Relaxed surfaces of KCaAs (P4/nmm)

Miller indices refer to the conventional cell with roughly a = 5.1 Å, c = 7.7 Å. A slab's termination, or an adsorbate's site, needn't be the most stable one. Unless it was free, the lattice is the bulk crystal's, which may come from another functional.

A (001) slab (4 As, 4 Ca and 4 K atoms), relaxed in r2SCAN+rVV10:
12
Lattice="5.0751 0 0 0 5.0751 0 0 0 28.9221" pbc="T T F"
K 1.269 1.269 7.847
As 3.806 3.806 9.139
Ca 3.806 1.269 10.647
Ca 1.269 3.806 10.647
As 1.269 1.269 12.124
K 3.806 3.806 13.509
K 1.269 1.269 15.413
As 3.806 3.806 16.798
Ca 3.806 1.269 18.275
Ca 1.269 3.806 18.275
As 1.269 1.269 19.783
K 3.806 3.806 21.075
